Relaxed surfaces of Zr3N2F6 (P-62m)

Miller indices refer to the conventional cell with roughly a = 6.5 Å, c = 4.1 Å. A slab's termination, or an adsorbate's site, needn't be the most stable one. Unless it was free, the lattice is the bulk crystal's, which may come from another functional.

A (0001) slab (36 F, 12 N and 18 Zr atoms), relaxed in r2SCAN with the first 28 atoms held:
66
Lattice="6.5955 0 0 0 11.4237 0 0 0 27.5097" pbc="T T F"
F 4.357 0 11.67
F 1.119 1.938 11.67
F 4.417 3.773 11.67
F 1.059 5.712 11.67
F 4.417 7.65 11.67
F 1.119 9.485 11.67
F 1.5 0 13.755
Zr 4.081 0 13.755
F 5.845 1.299 13.755
N 3.298 1.904 13.755
Zr 1.257 2.177 13.755
Zr 4.555 3.535 13.755
N 0 3.808 13.755
F 2.548 4.413 13.755
Zr 0.784 5.712 13.755
F 4.798 5.712 13.755
F 2.548 7.011 13.755
N 0 7.616 13.755
Zr 4.555 7.889 13.755
Zr 1.257 9.247 13.755
N 3.298 9.52 13.755
F 5.845 10.124 13.755
F 4.357 0 15.84
F 1.119 1.938 15.84
F 4.417 3.773 15.84
F 1.059 5.712 15.84
F 4.417 7.65 15.84
F 1.119 9.485 15.84
F 5.137 0 7.843
F 4.141 4.133 7.755
F 4.141 7.291 7.755
N 0.092 3.806 9.143
N 0.092 7.617 9.143
F 1.01 0 9.276
N 3.181 1.827 9.343
N 3.181 9.596 9.343
Zr 4.163 0 9.503
Zr 4.544 3.505 9.503
Zr 4.544 7.919 9.503
Zr 1.213 2.165 9.634
Zr 1.213 9.258 9.634
Zr 0.749 5.712 9.654
F 2.535 4.403 9.887
F 2.535 7.021 9.887
F 5.688 1.589 10.03
F 5.131 5.712 10.017
F 5.688 9.835 10.03
F 1.833 0 17.492
F 2.39 4.123 17.48
F 2.39 7.301 17.48
F 5.833 1.309 17.623
F 5.833 10.115 17.623
Zr 4.046 0 17.856
Zr 4.51 3.547 17.876
Zr 4.51 7.877 17.876
Zr 1.246 2.207 18.007
Zr 0.865 5.712 18.007
Zr 1.246 9.217 18.007
N 6.479 3.884 18.167
F 4.308 5.712 18.233
N 6.479 7.539 18.167
N 3.39 1.906 18.367
N 3.39 9.518 18.367
F 1.839 5.712 19.667
F 0.844 1.579 19.755
F 0.844 9.845 19.755

A (0001) slab (18 F, 6 N and 9 Zr atoms), relaxed in r2SCAN with the first 11 atoms held:
33
Lattice="6.5955 0 0 -3.2977 5.7118 0 0 0 25.4248" pbc="T T F"
F 4.357 0 11.67
F 1.119 1.938 11.67
F -2.179 3.773 11.67
F 1.5 0 13.755
Zr 4.081 0 13.755
F -0.75 1.299 13.755
N 3.298 1.904 13.755
Zr 1.257 2.177 13.755
Zr -2.041 3.535 13.755
N 0 3.808 13.755
F 2.548 4.413 13.755
F 3.901 0 7.532
F 1.347 2.333 7.532
F -1.951 3.379 7.532
F 1.536 0 9.411
Zr 4.062 0 9.406
F -0.768 1.33 9.411
Zr 1.267 2.194 9.406
Zr -2.031 3.517 9.406
F 2.53 4.381 9.411
N 3.298 1.904 9.823
N 0 3.808 9.823
F 4.149 0 15.997
F 1.223 2.119 15.997
F -2.074 3.593 15.997
F 1.645 0 17.769
F -0.822 1.424 17.769
F 2.475 4.288 17.769
Zr 3.963 0 17.987
Zr 1.316 2.28 17.987
Zr -1.981 3.432 17.987
N 3.298 1.904 18.559
N 0 3.808 18.559

A (10-11) slab (48 F, 16 N and 24 Zr atoms), relaxed in r2SCAN with the first 32 atoms held:
88
Lattice="7.8031 0 0 2.2284 11.9551 0 0 0 28.4716" pbc="T T F"
F 7.971 2.548 11.786
F 5.184 8.526 11.786
Zr 4.353 0.643 12.186
Zr 1.566 6.621 12.186
N 2.228 4.678 12.347
N 7.244 10.655 12.347
F 2.862 2.162 12.704
F 7.878 8.14 12.704
F 5.184 4.821 12.929
F 2.397 10.799 12.929
Zr 1.166 3.318 13.47
F 7.878 5.657 13.47
Zr 6.182 9.295 13.47
F 5.091 11.634 13.47
F 5.234 1.206 14.011
F 2.447 7.184 14.011
F 0.96 1.275 14.236
F 5.976 7.253 14.236
N 7.244 3.378 14.592
N 4.457 9.356 14.592
Zr 6.182 5.134 14.753
Zr 3.394 11.112 14.753
F 2.397 3.587 15.154
F 7.412 9.565 15.154
Zr 6.582 1.682 15.554
Zr 3.794 7.66 15.554
N 4.457 5.717 15.715
N 9.472 11.694 15.715
F 5.091 3.202 16.071
F 2.303 9.179 16.071
F 7.412 5.86 16.297
F 4.625 11.838 16.297
F 7.21 9.809 6.721
N 1.96 0.841 7.573
N 7.046 6.763 7.576
Zr 6.65 8.645 8.128
Zr 1.578 2.584 8.332
N 7.581 3.439 8.728
F 3.277 6.785 8.743
F 6.027 0.828 8.765
N 4.796 9.448 8.754
Zr 4.186 11.403 8.939
Zr 6.96 5.484 8.968
F 2.876 3.555 9.596
F 5.156 4.75 9.726
F 7.844 9.425 9.655
F 2.382 10.788 9.743
F 1.042 1.317 9.934
F 5.995 7.217 9.918
Zr 6.688 2.066 10.091
Zr 3.952 8.031 10.07
F 3.231 0.051 10.48
F 8.282 6.027 10.488
N 5.009 2.364 11.192
N 2.253 8.337 11.199
F 6.629 0.304 11.3
F 3.849 6.269 11.306
Zr 3.932 4.106 11.394
Zr 8.94 10.054 11.369
F 4.947 0.543 16.377
F 2.223 6.561 16.643
Zr 3.26 4.409 16.808
Zr 8.396 10.356 16.791
F 7.504 2.135 17.382
F 2.885 2.347 17.405
F 4.728 8.15 17.371
F 7.923 8.287 17.516
Zr 3.657 0.373 18.037
N 1.544 4.411 18.048
Zr 8.495 6.229 18.138
N 6.753 10.486 18.085
F 9.627 10.457 18.513
F 4.402 4.522 18.59
Zr 6.133 8.745 18.908
F 4.931 1.518 18.95
Zr 1.119 2.563 18.992
N 6.642 6.537 19.138
N 2.026 0.62 19.19
F 1.919 7.15 19.321
F 4.303 9.602 19.581
F 7.166 3.619 19.867
F 7.455 1.03 19.981
Zr 5.776 5.061 19.984
Zr 3.031 11.306 19.998
F 1.907 3.124 20.637
F 6.802 9.042 20.663
F 5.084 5.655 21.646
F 3.229 11.133 21.879

A (21-30) slab (30 F, 10 N and 15 Zr atoms), relaxed in r2SCAN with the first 21 atoms held:
55
Lattice="4.1699 0 0 0 17.45 0 0 0 26.2514" pbc="T T F"
F 2.085 2.115 11.831
N 0 13.711 11.818
Zr 0 2.376 11.921
F 0 7.366 12.275
N 0 9.971 12.537
F 0 0.284 12.571
F 2.085 15.758 12.563
Zr 0 15.55 12.744
F 0 4.814 12.766
Zr 0 11.989 12.947
F 2.085 12.041 13.218
N 0 2.493 13.977
F 2.085 8.347 13.99
Zr 0 8.608 14.08
F 0 13.598 14.434
F 2.085 4.54 14.722
F 0 6.516 14.73
N 0 16.204 14.696
Zr 0 4.332 14.903
F 0 11.047 14.925
Zr 0 0.771 15.106
F 0 8.214 6.491
F 0 4.604 7.336
F 2.085 6.453 7.332
N 0 0.857 7.51
Zr 0 6.66 7.596
F 2.085 2.936 8.249
Zr 0 2.547 8.346
N 0 14.703 8.468
Zr 0 16.721 8.75
F 2.085 16.848 9.118
N 0 7.23 9.47
F 2.085 12.738 9.629
F 0 10.796 9.665
Zr 0 13.294 9.671
F 0 1.184 10.097
N 0 3.753 10.333
F 2.085 9.079 10.553
Zr 0 9.066 10.678
F 0 16.206 10.801
Zr 0 5.597 10.861
F 2.085 5.834 11.167
F 2.085 0.712 15.151
N 0 8.741 16.126
F 2.085 14.521 16.242
Zr 0 14.821 16.166
N 0 4.963 16.803
F 0 1.475 16.882
Zr 0 10.534 17.021
F 2.085 10.808 17.035
F 0 12.722 16.984
Zr 0 6.791 17.173
F 2.085 6.998 17.721
F 0 15.95 17.698
F 0 9.838 18.819
